Relaxed structures from a DFT study of interstitial P in HfZrO4 (P21)

They can include metastable forms and reference structures, such as a clean host or a free molecule. Learned potentials proposed many of the starting structures, and made any amorphous part.

A periodic cell (Hf16O64PZr16, charge -3), relaxed in r2SCAN:
97
Lattice="-0.0046 0 10.5321 10.0993 0 5.2652 -0.0023 10.1551 5.266" pbc="T T T"
O 1.879 0.29 2.095
Zr 1.296 2.498 2.712
Zr 3.805 0.059 2.815
O 3.312 2.07 2.998
O 2.354 4.022 3.659
O 0.173 6.346 3.799
O 5.401 1.256 3.923
O 0.186 1.27 3.987
O 7.948 0.716 4.592
O 2.941 0.461 4.761
Hf 3.827 2.473 4.958
Hf 1.277 4.994 5.269
Hf 6.231 0.026 5.408
Hf 1.123 0.005 5.476
O 2.139 3.098 5.924
O 7.224 3.3 5.884
O 2.138 8.345 5.886
O 4.82 1.339 6.425
O 4.833 6.437 6.419
O 4.849 3.895 6.55
O 9.729 1.304 6.582
O 2.116 5.702 7.112
O 7.137 0.679 7.183
O 7.133 5.78 7.158
O 2.07 0.667 7.274
Zr 6.215 2.606 7.611
Zr 1.159 7.696 7.625
Zr 6.19 7.654 7.716
Zr 1.185 2.592 7.772
Zr 3.859 0.044 8.009
Zr 8.919 0.059 8.04
Zr 3.839 5.117 7.996
Zr 8.863 5.086 8.04
O 3.058 3.186 8.421
O 2.904 8.213 8.536
O 7.889 3.191 8.572
O 7.93 8.333 8.563
O 0.124 1.314 9.114
O 5.306 1.295 9.058
O 0.148 6.433 9.064
O 5.193 6.391 9.106
O 5.327 3.892 9.219
O 0.075 3.958 9.217
O 0.168 8.924 9.288
O 5.216 8.91 9.285
O 10.073 3.826 9.378
O 7.915 0.721 9.83
O 2.815 5.796 9.774
O 7.849 5.858 9.805
O 3.024 0.478 9.864
Hf 4.141 2.529 10.267
Hf 8.943 7.646 10.321
Hf 3.813 7.66 10.309
Hf 8.858 2.553 10.407
Hf 6.246 0.002 10.675
Hf 1.185 0.126 10.729
Hf 1.068 5.229 10.651
Hf 6.177 5.157 10.673
P 1.894 2.861 10.93
O 7.183 3.329 11.21
O 2.099 8.309 11.175
O 7.216 8.327 11.169
O 4.95 1.291 11.67
O 4.81 6.422 11.691
O 9.889 6.368 11.663
O 9.869 1.321 11.785
O 9.918 3.827 11.916
O 4.803 3.881 11.864
O 4.841 8.931 11.873
O 9.832 8.909 11.852
O 2.129 5.905 12.337
O 7.221 0.747 12.428
O 7.143 5.809 12.427
Zr 6.211 7.676 12.941
Zr 6.16 2.59 13.004
Zr 1.153 7.681 12.989
Zr 8.906 5.128 13.236
Zr 8.89 0.056 13.338
Zr 3.79 5.227 13.332
O 2.942 8.319 13.747
O 7.881 3.265 13.838
O 7.924 8.341 13.817
O 5.23 6.409 14.364
O 5.123 3.865 14.504
O 5.292 8.938 14.521
O 0.212 8.935 14.571
O 7.878 5.857 15.055
O 2.852 6.09 15.103
Hf 8.998 2.603 15.648
Hf 8.892 7.662 15.568
Hf 3.863 7.77 15.59
Hf 6.176 5.128 15.906
O 7.216 8.361 16.469
O 9.814 6.449 16.984
O 9.787 3.933 17.172
O 9.871 8.943 17.171
O 4.85 8.958 17.175

A periodic cell (Hf16O64PZr16, charge -1), relaxed in r2SCAN:
97
Lattice="-0.0046 0 10.5321 10.0993 0 5.2652 -0.0023 10.1551 5.266" pbc="T T T"
P 1.647 0.296 1.865
Zr 1.083 2.655 2.481
O 2.745 3.463 3.516
O 0.185 6.317 3.846
O 5.246 1.261 3.885
O 0.215 1.363 4.065
O 0.116 3.852 4.087
O 2.873 0.669 4.614
O 7.889 0.732 4.563
O 2.872 5.84 4.55
Hf 3.833 2.538 5.074
Hf 1.193 5.095 5.428
Hf 1.133 0.045 5.46
O 2.144 8.018 5.846
O 2.177 3.239 6.023
O 7.219 3.266 5.951
O 4.839 6.306 6.447
O 4.821 1.274 6.454
O 4.856 3.784 6.683
O 9.401 1.609 6.796
O 7.085 0.581 7.233
O 2.113 0.685 7.244
O 2.116 5.699 7.22
O 7.179 5.766 7.178
Zr 6.244 2.529 7.743
Zr 6.201 7.584 7.711
Zr 1.184 7.67 7.693
Zr 1.165 2.562 7.771
Zr 3.943 0.065 8.007
Zr 8.988 0.074 8.051
Zr 3.836 5.04 8.084
Zr 8.885 5.102 8.078
Zr 3.945 10.04 8.141
O 2.889 3.199 8.647
O 7.888 3.297 8.65
O 2.987 8.128 8.577
O 7.848 8.308 8.582
O 5.277 1.271 9.098
O 5.234 6.311 9.12
O 0.173 6.37 9.101
O 0.217 1.192 9.226
O 0.183 3.803 9.317
O 0.185 8.909 9.298
O 5.254 8.854 9.349
O 5.204 3.787 9.382
O 2.994 0.758 9.824
O 7.927 0.757 9.82
O 7.868 5.816 9.842
O 2.862 5.77 9.85
Hf 8.871 7.589 10.343
Hf 8.923 2.571 10.403
Hf 3.864 7.56 10.369
Hf 3.838 2.532 10.466
Hf 6.201 5.049 10.703
Hf 1.138 5.115 10.671
Hf 6.225 10.152 10.719
O 2.149 3.4 11.23
O 2.173 8.345 11.206
O 7.201 8.317 11.198
O 7.233 3.293 11.264
O 5.04 1.268 11.639
O 4.859 6.318 11.721
O 9.89 6.364 11.72
O 9.853 1.306 11.843
O 9.891 8.94 11.754
O 9.91 3.829 11.931
O 4.813 8.852 11.924
O 4.829 3.773 11.986
O 7.202 0.652 12.443
O 2.158 5.865 12.425
O 7.202 5.787 12.453
O 2.838 1.48 12.596
Zr 1.108 7.602 12.874
Zr 6.223 2.512 12.997
Zr 6.242 7.625 12.97
Zr 8.87 0.017 13.318
Zr 3.823 5.068 13.342
Zr 8.907 5.088 13.312
O 7.947 8.317 13.825
O 7.929 3.237 13.859
O 2.691 8.535 13.981
O 5.224 6.343 14.37
O 0.023 8.74 14.366
O 5.212 8.879 14.533
O 5.213 3.794 14.597
O 7.889 5.798 15.087
Hf 1.44 9.73 15.346
Hf 8.912 2.527 15.64
Hf 3.939 7.551 15.609
Hf 8.893 7.643 15.568
Hf 6.249 10.144 15.899
Hf 6.223 5.036 15.959
O 7.196 8.307 16.446
O 9.863 6.413 16.97
O 9.85 8.928 17.101
O 9.907 3.957 17.177
O 4.821 8.86 17.153

A periodic cell (Hf16O64PZr16, charge +1), relaxed in r2SCAN:
97
Lattice="-0.0046 0 10.5321 10.0993 0 5.2652 -0.0023 10.1551 5.266" pbc="T T T"
O 2.19 0.808 1.887
Zr 1.151 2.57 2.515
Zr 3.865 0.017 2.756
O 2.876 3.238 3.326
O 5.221 1.251 3.837
O 0.224 1.292 3.857
O 0.118 6.378 3.938
O 0.214 3.842 4.087
O 7.891 0.775 4.521
O 2.865 0.713 4.552
O 2.807 5.871 4.592
Hf 3.879 2.522 5.097
Hf 1.19 0.002 5.442
Hf 6.246 0.009 5.42
Hf 1.161 5.103 5.469
O 7.262 3.282 5.927
O 2.217 3.307 5.962
O 2.215 8.401 6.006
O 4.886 1.274 6.438
O 9.937 1.304 6.457
O 4.832 6.335 6.462
O 4.872 3.799 6.643
O 7.253 0.696 7.146
O 2.175 0.738 7.168
O 7.119 5.708 7.246
O 2.162 5.782 7.276
Zr 6.31 2.539 7.663
Zr 1.196 2.56 7.727
Zr 1.182 7.651 7.742
Zr 6.211 7.581 7.764
Zr 3.903 4.997 8.016
Zr 8.937 0.032 8.056
Zr 8.857 5.101 8.14
O 2.971 3.183 8.553
O 8.05 3.173 8.571
O 2.884 8.328 8.642
O 7.937 8.316 8.608
O 5.286 1.216 9.069
O 0.202 1.286 9.126
O 5.087 6.322 9.146
O 5.499 3.713 9.2
O 0.122 6.405 9.168
O 0.174 3.836 9.34
O 0.2 8.919 9.316
O 5.267 8.893 9.319
O 2.866 0.748 9.803
O 7.94 0.702 9.84
O 7.835 5.838 9.844
O 2.635 5.836 10.03
Hf 4.061 2.448 10.22
Hf 8.953 2.534 10.371
Hf 8.915 7.642 10.38
Hf 3.909 7.744 10.384
Hf 1.191 0.024 10.698
Hf 6.214 5.014 10.71
Hf 0.764 5.195 10.761
P 3.397 4.716 11.005
O 2.253 3.461 11.126
O 7.323 3.276 11.232
O 7.239 8.378 11.236
O 2.204 8.379 11.271
O 4.896 1.221 11.685
O 9.933 1.288 11.738
O 4.884 6.416 11.701
O 9.899 6.376 11.772
O 9.938 3.829 11.95
O 4.861 8.911 11.916
O 9.923 8.913 11.933
O 5.041 3.705 12.053
O 7.24 0.663 12.432
O 7.197 5.8 12.448
O 1.861 5.787 12.559
Zr 6.306 2.47 13.044
Zr 6.22 7.624 12.994
Zr 1.151 7.635 13.05
Zr 8.881 5.101 13.304
Zr 3.851 10.148 13.309
Zr 3.83 5.072 13.403
O 7.965 3.265 13.868
O 2.872 8.336 13.891
O 7.92 8.357 13.869
O 5.239 6.357 14.408
O 5.218 3.803 14.639
O 0.177 8.915 14.617
O 5.23 8.877 14.59
O 7.905 5.819 15.106
Hf 8.92 2.523 15.607
Hf 3.879 7.626 15.643
Hf 8.868 7.7 15.607
Hf 6.207 5.09 15.951
Hf 6.248 10.108 15.956
O 7.196 8.307 16.512
O 9.661 6.428 17.083
O 9.874 3.825 17.201
O 4.86 8.858 17.216
O 9.909 8.909 17.18
Zr 8.94 10.152 18.589

A periodic cell (Hf16O64PZr16, charge +3), relaxed in r2SCAN:
97
Lattice="-0.0046 0 10.5321 10.0993 0 5.2652 -0.0023 10.1551 5.266" pbc="T T T"
O 1.982 0.427 1.975
P 0.949 1.531 2.381
Zr 3.934 0.028 2.87
O 0.142 1.066 3.652
O 0.215 6.184 3.773
O 5.275 1.292 3.923
O 0.141 3.751 4.199
O 2.82 0.771 4.539
O 2.831 5.675 4.476
O 7.937 0.742 4.609
Hf 3.898 2.568 5.133
Hf 6.221 0.042 5.434
Hf 1.154 5.095 5.573
O 2.157 8.257 5.914
O 2.213 3.284 5.972
O 7.275 3.3 6.021
O 9.997 1.226 6.472
O 4.836 1.284 6.493
O 4.822 6.353 6.477
O 4.88 3.819 6.664
O 2.152 0.657 7.197
O 7.168 0.728 7.192
O 2.156 5.812 7.203
O 7.185 5.873 7.18
Zr 1.188 2.502 7.724
Zr 1.174 7.651 7.745
Zr 6.19 7.671 7.718
Zr 6.185 2.549 7.757
Zr 3.87 0.008 8.074
Zr 3.88 5.092 8.057
Zr 8.752 5.058 8.059
O 2.876 3.249 8.607
O 7.899 3.26 8.642
O 7.892 8.343 8.636
O 2.88 8.375 8.619
O 0.17 1.201 9.099
O 0.156 6.325 9.055
O 5.239 6.372 9.136
O 5.213 1.281 9.166
O 0.191 3.77 9.312
O 5.221 3.827 9.331
O 5.239 8.93 9.306
O 0.146 8.816 9.369
O 7.88 0.702 9.809
O 7.877 5.835 9.841
O 2.851 5.884 9.774
O 2.833 0.731 9.88
Hf 3.87 7.633 10.331
Hf 8.857 2.499 10.387
Hf 3.834 2.571 10.38
Hf 8.875 7.592 10.358
Hf 1.152 5.124 10.503
Hf 6.171 0.018 10.709
Hf 6.202 5.082 10.685
Hf 1.205 10.062 10.724
O 2.224 3.402 11.209
O 2.197 8.313 11.248
O 7.27 3.3 11.255
O 7.288 8.421 11.297
O 9.937 1.239 11.63
O 4.853 6.389 11.74
O 9.857 6.351 11.725
O 4.779 1.289 11.796
O 4.922 3.838 11.921
O 4.848 8.915 11.899
O 9.903 8.875 11.906
O 9.925 3.793 11.984
O 7.188 0.73 12.443
O 2.244 5.701 12.401
O 7.141 5.782 12.472
Zr 6.232 2.548 13.007
Zr 1.173 7.568 12.991
Zr 6.174 7.653 12.962
Zr 1.482 3.943 13.199
Zr 8.862 5.07 13.309
Zr 8.694 9.924 13.31
Zr 4.135 5.147 13.355
O 3.159 3.193 13.826
O 7.946 3.213 13.893
O 7.892 8.199 13.915
O 2.88 8.308 13.883
O 5.301 6.405 14.465
O 5.345 3.854 14.595
O 0.165 8.768 14.55
O 5.229 8.903 14.582
O 7.941 5.749 15.138
Hf 8.907 2.572 15.615
Hf 3.869 7.61 15.632
Hf 8.909 7.573 15.687
Hf 1.171 9.993 15.794
Hf 6.246 5.087 16
O 7.231 8.388 16.511
O 9.989 6.364 16.939
O 9.883 3.892 17.185
O 4.811 8.906 17.176
O 9.915 8.866 17.235
Zr 8.873 10.138 18.572

A periodic cell (Hf16O64PZr16, charge +5), relaxed in r2SCAN:
97
Lattice="-0.0046 0 10.5321 10.0993 0 5.2652 -0.0023 10.1551 5.266" pbc="T T T"
Zr 1.142 2.497 2.52
O 2.743 3.148 3.524
O 0.132 1.248 3.805
O 5.114 1.23 3.754
O 0.242 6.314 3.807
O 0.096 3.781 4.105
O 2.702 0.597 4.263
O 2.666 6.058 4.707
Hf 3.635 2.164 5.204
Hf 1.061 5.081 5.5
O 2.296 3.465 6.029
O 2.306 8.545 6.038
O 7.449 3.299 6.12
O 5.003 1.193 6.384
O 9.932 1.253 6.438
O 4.856 6.311 6.419
O 2.413 0.957 6.793
O 7.313 0.612 7.04
O 7.359 5.948 7.126
O 5.203 3.838 7.184
O 2.108 5.785 7.277
Zr 1.19 2.535 7.662
Zr 1.193 7.597 7.695
Zr 6.249 7.624 7.692
Zr 6.457 2.335 7.763
Zr 3.856 10.139 7.889
Zr 3.855 5.023 8.045
Zr 8.96 5.098 8.05
O 2.813 3.192 8.631
O 2.903 8.269 8.564
O 7.923 8.415 8.61
O 7.679 3.561 8.846
O 0.168 1.245 9.036
O 5.248 6.329 9.004
O 5.107 1.373 9.065
O 0.182 6.326 9.121
O 5.255 8.909 9.206
O 0.133 3.773 9.316
O 0.172 8.846 9.29
O 2.698 0.58 9.489
O 7.758 0.95 9.584
O 7.987 5.946 9.748
O 2.881 5.768 10.024
O 4.625 4.107 10.063
Hf 3.601 2.139 10.315
Hf 3.935 7.724 10.256
Hf 8.956 7.659 10.303
Hf 8.866 2.543 10.396
Hf 6.276 0.054 10.647
Hf 0.976 5.066 10.592
Hf 6.473 5.059 10.588
Hf 1.131 10.067 10.649
Hf 6.296 10.077 10.585
O 2.521 3.668 11.214
O 7.275 8.316 11.205
O 2.273 8.391 11.238
O 7.168 3.302 11.307
P 3.707 4.901 11.276
O 4.8 6.185 11.443
O 9.936 1.233 11.646
O 4.926 1.322 11.652
O 9.862 6.364 11.73
O 4.912 8.779 11.835
O 9.951 8.883 11.859
O 2.385 1.112 11.995
O 9.862 3.783 11.955
O 7.274 0.85 12.349
O 4.685 4.045 12.374
O 2.646 5.634 12.407
O 7.18 5.798 12.373
Zr 1.266 7.628 13.021
Zr 6.267 7.585 12.999
Zr 6.186 2.534 13.057
Zr 3.927 10.102 13.17
Zr 8.851 5.095 13.333
Zr 8.946 10.083 13.272
O 2.976 8.302 13.822
O 7.938 8.295 13.865
O 7.797 3.343 13.959
Zr 3.798 4.921 14.066
O 5.262 6.328 14.437
O 0.253 8.853 14.514
O 5.302 8.956 14.511
O 7.868 0.793 14.973
O 5.08 3.672 15.072
O 7.913 5.819 15.106
Hf 8.909 2.472 15.569
Hf 8.911 7.591 15.644
Hf 3.939 7.713 15.63
Hf 1.109 10.116 15.894
Hf 6.312 4.998 16.131
O 7.352 8.526 16.488
O 10.04 6.35 17.007
O 4.931 8.906 17.108
O 10.066 3.805 17.205
O 9.997 8.856 17.192
Zr 8.901 10.144 18.49

A periodic cell (Hf16O64PZr16, charge -2, atomic moments summing to 0.6 μB), relaxed in r2SCAN:
97
Lattice="-0.0046 0 10.5321 10.0993 0 5.2652 -0.0023 10.1551 5.266" pbc="T T T"
O 1.861 0.307 2.091
Zr 1.223 2.491 2.733
Zr 3.793 0.064 2.799
O 3.285 2.088 2.943
O 2.328 4.024 3.644
O 0.17 6.34 3.8
O 5.385 1.256 3.904
O 0.17 1.258 3.995
O 7.953 0.74 4.588
O 2.922 0.489 4.735
Hf 3.818 2.473 4.931
Hf 1.27 5.003 5.266
Hf 6.222 0.023 5.399
O 2.143 3.107 5.917
O 7.205 3.305 5.869
O 2.143 8.349 5.89
O 4.819 1.336 6.406
O 4.824 6.433 6.433
O 4.823 3.887 6.547
O 9.769 1.325 6.568
O 2.114 5.704 7.111
O 7.156 0.684 7.158
O 7.126 5.768 7.161
O 2.069 0.66 7.257
Zr 6.217 2.602 7.588
Zr 1.155 7.685 7.629
Zr 1.18 2.583 7.723
Zr 6.189 7.656 7.729
Zr 3.851 0.041 8.004
Zr 8.913 0.048 8.029
Zr 3.833 5.12 7.998
Zr 8.854 5.077 8.04
O 3.014 3.171 8.478
O 2.893 8.232 8.537
O 7.897 3.171 8.556
O 7.927 8.35 8.569
O 5.33 1.272 9.027
O 0.136 6.419 9.067
O 5.187 6.389 9.112
O 0.196 1.337 9.175
O 5.348 3.893 9.193
O 0.181 3.896 9.289
O 0.162 8.912 9.287
O 5.208 8.913 9.284
O 10.062 3.813 9.389
O 7.918 0.706 9.826
O 2.808 5.829 9.762
O 7.846 5.854 9.795
O 3.004 0.537 9.859
Hf 4.219 2.513 10.222
Hf 8.932 7.634 10.326
Hf 3.813 7.662 10.307
Hf 8.839 2.538 10.411
Hf 1.19 0.089 10.734
Hf 6.178 5.162 10.675
Hf 1.066 5.296 10.666
Hf 1.119 10.144 10.739
P 2.025 2.98 11.01
O 7.169 3.319 11.203
O 2.096 8.311 11.177
O 7.211 8.327 11.17
O 4.974 1.287 11.658
O 4.815 6.419 11.698
O 9.886 6.363 11.667
O 9.868 1.317 11.795
O 4.801 3.872 11.847
O 9.909 3.826 11.928
O 4.839 8.934 11.873
O 9.828 8.903 11.855
O 2.133 5.926 12.341
O 7.24 0.741 12.431
O 7.166 5.804 12.426
Zr 6.204 7.677 12.942
Zr 6.167 2.583 12.997
Zr 1.147 7.689 13.001
Zr 8.904 5.115 13.255
Zr 3.787 5.224 13.335
Zr 8.911 0.067 13.357
O 7.918 3.259 13.835
O 2.93 8.337 13.764
O 7.914 8.341 13.822
O 5.232 6.405 14.37
O 5.127 3.861 14.491
O 5.281 8.934 14.525
O 0.202 8.932 14.579
O 7.881 5.836 15.064
O 2.854 6.085 15.102
Hf 8.952 2.6 15.647
Hf 8.879 7.663 15.569
Hf 3.867 7.761 15.595
Hf 6.157 5.136 15.911
Hf 6.26 10.131 15.946
O 7.206 8.338 16.472
O 9.799 6.458 16.999
O 9.812 3.919 17.168
O 9.866 8.945 17.179
O 4.848 8.954 17.177

A periodic cell (Hf16O64PZr16, atomic moments summing to 0.7 μB), relaxed in r2SCAN:
97
Lattice="-0.0046 0 10.5321 10.0993 0 5.2652 -0.0023 10.1551 5.266" pbc="T T T"
O 2.041 0.461 2.071
Zr 1.136 2.523 2.541
O 2.894 3.226 3.287
O 0.186 1.318 3.9
O 5.237 1.261 3.855
O 0.173 6.409 3.904
O 0.212 3.865 4.07
O 2.861 0.757 4.579
O 2.868 5.807 4.576
Hf 3.882 2.547 5.111
Hf 6.253 0.018 5.409
Hf 1.17 0.052 5.44
Hf 1.176 5.137 5.444
O 2.196 3.308 5.942
O 2.175 8.324 5.92
O 7.298 3.324 5.963
O 4.881 1.276 6.428
O 9.874 1.332 6.51
O 4.832 6.351 6.48
O 4.874 3.815 6.69
O 7.232 0.724 7.144
O 2.149 0.735 7.195
O 2.15 5.791 7.217
O 7.148 5.752 7.245
Zr 1.176 2.605 7.715
Zr 6.291 2.572 7.686
Zr 1.204 7.716 7.704
Zr 6.21 7.602 7.777
Zr 8.918 0.054 8.048
Zr 3.851 5.054 8.072
Zr 8.894 5.132 8.113
Zr 3.868 10.145 8.075
O 2.945 3.143 8.538
O 8.021 3.22 8.578
O 2.928 8.307 8.607
O 7.942 8.36 8.612
O 5.333 1.164 9.015
O 0.091 6.508 9.095
O 0.232 1.354 9.172
O 5.173 6.307 9.157
O 5.366 3.736 9.303
O 0.218 3.939 9.335
O 5.247 8.879 9.331
O 0.194 8.967 9.31
O 2.964 0.503 9.78
O 7.936 0.725 9.85
O 7.886 5.831 9.849
O 2.713 5.932 9.816
Hf 4.048 2.248 10.171
Hf 8.946 2.58 10.377
Hf 3.849 7.626 10.371
Hf 8.927 7.659 10.373
Hf 1.207 0.068 10.737
Hf 6.208 5.03 10.738
Hf 0.862 5.407 10.691
P 2.742 4.038 11.028
O 2.224 2.446 11.214
O 7.309 3.273 11.236
O 2.183 8.43 11.231
O 7.252 8.387 11.227
O 4.91 1.251 11.716
O 4.809 6.336 11.729
O 9.915 6.41 11.743
O 9.915 1.346 11.764
O 9.924 3.878 11.928
O 4.881 8.868 11.896
O 9.9 8.94 11.906
O 5.158 3.883 12.166
O 7.24 0.679 12.444
O 7.232 5.858 12.433
O 2.05 5.984 12.494
Zr 6.217 7.623 12.992
Zr 1.146 7.724 13.04
Zr 6.311 2.522 13.079
Zr 3.856 10.087 13.235
Zr 3.833 5.094 13.332
Zr 8.905 5.156 13.298
Zr 8.94 0.062 13.356
O 2.931 8.269 13.831
O 7.994 3.307 13.883
O 7.902 8.393 13.873
O 5.253 6.341 14.397
O 5.259 8.855 14.588
O 0.193 8.972 14.617
O 5.227 3.803 14.69
O 7.897 0.836 15.071
O 7.913 5.857 15.119
Hf 8.982 2.619 15.634
Hf 3.883 7.623 15.62
Hf 8.862 7.752 15.6
Hf 6.212 5.107 15.972
Hf 6.268 10.102 15.969
O 7.195 8.325 16.522
O 9.699 6.521 17.107
O 9.993 3.904 17.18
O 4.854 8.877 17.207
O 9.889 8.989 17.172

A periodic cell (Hf16O64PZr16, charge +2, atomic moments summing to 0.7 μB), relaxed in r2SCAN:
97
Lattice="-0.0046 0 10.5321 10.0993 0 5.2652 -0.0023 10.1551 5.266" pbc="T T T"
O 2.202 0.836 1.874
Zr 1.145 2.565 2.531
Zr 3.864 0.019 2.755
O 2.873 3.251 3.341
O 5.221 1.255 3.841
O 0.219 1.292 3.861
O 0.16 6.358 3.909
O 0.204 3.833 4.096
O 2.861 0.714 4.55
O 7.898 0.759 4.528
O 2.828 5.853 4.585
Hf 3.875 2.507 5.104
Hf 1.186 0.001 5.44
Hf 6.247 0.006 5.422
Hf 1.159 5.093 5.47
O 7.262 3.272 5.939
O 2.226 3.31 5.978
O 2.22 8.409 6.004
O 4.882 1.265 6.448
O 9.937 1.304 6.464
O 4.841 6.332 6.46
O 4.882 3.789 6.644
O 2.179 0.734 7.169
O 7.247 0.693 7.152
O 7.125 5.711 7.253
O 2.165 5.794 7.258
Zr 6.308 2.534 7.679
Zr 1.199 2.552 7.731
Zr 1.178 7.653 7.733
Zr 6.218 7.586 7.768
Zr 3.908 5.005 7.972
Zr 8.936 0.03 8.056
Zr 8.857 5.093 8.146
O 2.958 3.209 8.579
O 8.032 3.18 8.587
O 2.879 8.34 8.64
O 7.946 8.311 8.607
O 5.281 1.222 9.081
O 0.201 1.279 9.131
O 0.109 6.401 9.145
O 5.455 3.724 9.223
O 5.073 6.325 9.155
O 0.158 3.823 9.334
O 0.198 8.916 9.313
O 5.273 8.897 9.315
O 7.94 0.703 9.841
O 2.866 0.764 9.802
O 7.842 5.836 9.851
O 2.601 5.861 9.981
Hf 4.066 2.435 10.234
Hf 8.941 2.531 10.382
Hf 8.924 7.64 10.369
Hf 3.909 7.763 10.372
Hf 1.188 0.026 10.696
Hf 6.212 5.023 10.713
Hf 0.722 5.184 10.731
P 3.332 4.78 10.945
O 2.254 3.538 11.133
O 7.3 3.289 11.237
O 7.24 8.361 11.235
O 2.202 8.371 11.27
O 4.902 1.219 11.689
O 9.934 1.285 11.738
O 4.807 6.382 11.729
O 9.895 6.369 11.755
O 4.865 8.901 11.912
O 9.921 8.914 11.922
O 9.937 3.824 11.951
O 4.993 3.71 12.051
O 7.243 0.672 12.434
O 2.004 5.746 12.461
O 7.166 5.799 12.456
Zr 6.294 2.472 13.04
Zr 1.164 7.641 13.036
Zr 6.226 7.637 12.998
Zr 8.868 5.093 13.291
Zr 3.854 10.146 13.308
Zr 3.878 5.069 13.474
O 7.948 3.264 13.871
O 2.881 8.323 13.888
O 7.916 8.354 13.877
O 5.257 6.355 14.424
O 5.219 3.806 14.645
O 0.197 8.903 14.601
O 5.232 8.879 14.591
O 7.926 5.806 15.121
Hf 8.908 2.508 15.607
Hf 8.875 7.698 15.609
Hf 3.886 7.638 15.652
Hf 6.233 5.084 15.966
Hf 6.258 10.104 15.963
O 7.205 8.306 16.518
O 9.7 6.429 17.096
O 9.874 3.825 17.208
O 4.863 8.856 17.216
O 9.92 8.906 17.183
Zr 8.942 10.152 18.585

A periodic cell (Hf16O64PZr16, charge +4, atomic moments summing to 0.8 μB), relaxed in r2SCAN:
97
Lattice="-0.0046 0 10.5321 10.0993 0 5.2652 -0.0023 10.1551 5.266" pbc="T T T"
O 2.104 0.669 1.855
Zr 1.151 2.618 2.503
Zr 3.877 0.017 3.298
O 2.9 3.206 3.363
O 0.203 1.292 3.885
O 0.181 6.364 3.873
O 5.303 1.333 4.002
O 0.211 3.842 4.05
O 2.839 5.796 4.522
O 7.936 0.736 4.579
O 2.778 0.847 4.726
Hf 3.895 2.64 5.179
Hf 1.153 5.113 5.443
Hf 1.092 0.009 5.516
Hf 6.273 0.028 5.5
O 7.226 3.291 5.989
O 2.207 3.371 6.034
O 2.358 8.712 5.952
O 4.878 6.389 6.436
O 4.832 1.288 6.516
O 9.805 1.333 6.525
O 4.87 3.842 6.684
O 2.196 5.954 7.13
O 7.171 0.703 7.245
O 7.209 5.826 7.194
O 2.108 0.706 7.322
Zr 1.151 2.586 7.73
Zr 6.238 7.59 7.738
Zr 6.224 2.564 7.769
Zr 1.147 7.645 7.81
Zr 3.848 5.125 8.029
Zr 8.912 0.03 8.103
Zr 8.921 5.106 8.054
O 2.872 3.237 8.64
O 7.942 3.269 8.621
O 7.901 8.32 8.591
O 2.878 8.334 8.673
O 0.142 1.314 9.146
O 0.189 6.391 9.141
O 5.205 6.361 9.103
O 5.155 1.291 9.189
O 0.177 3.844 9.315
O 5.251 3.852 9.309
O 0.177 8.919 9.36
O 5.262 8.876 9.37
O 7.922 0.768 9.839
O 2.843 5.776 9.819
O 7.895 5.82 9.824
O 2.896 0.552 10.074
Hf 3.89 2.689 10.336
Hf 8.882 7.58 10.348
Hf 8.933 2.589 10.357
Hf 3.852 7.537 10.412
Hf 0.8 0.058 10.637
Hf 1.153 5.085 10.706
Hf 6.25 5.061 10.699
O 7.226 3.244 11.247
O 7.264 8.376 11.243
O 2.18 3.265 11.253
O 2.189 8.387 11.251
O 4.515 1.14 11.744
O 4.867 6.299 11.722
O 9.842 1.3 11.772
O 9.912 6.401 11.754
O 4.865 3.74 11.917
O 9.894 3.852 11.911
O 4.857 8.869 11.907
O 9.934 8.916 11.92
O 7.04 0.691 12.448
O 2.157 5.797 12.431
O 7.221 5.781 12.436
Zr 1.16 7.622 12.98
Zr 6.267 7.62 12.969
Zr 6.26 2.576 13.058
Zr 3.89 10.117 13.244
Zr 8.817 0.023 13.299
Zr 3.844 5.033 13.291
Zr 8.922 5.127 13.325
O 7.918 3.275 13.887
O 2.874 8.307 13.864
O 7.954 8.337 13.884
O 5.234 6.328 14.345
O 5.278 8.881 14.489
O 5.234 3.845 14.6
O 0.109 8.892 14.574
O 7.903 5.829 15.098
Hf 3.938 7.487 15.453
Hf 8.892 2.616 15.642
Hf 8.896 7.627 15.644
Hf 6.279 10.152 15.874
Hf 6.241 5.085 15.966
O 7.175 8.382 16.487
P 3.323 10.051 16.772
O 4.672 8.976 16.901
O 9.896 6.369 16.997
O 9.904 3.843 17.191
O 9.863 8.903 17.209
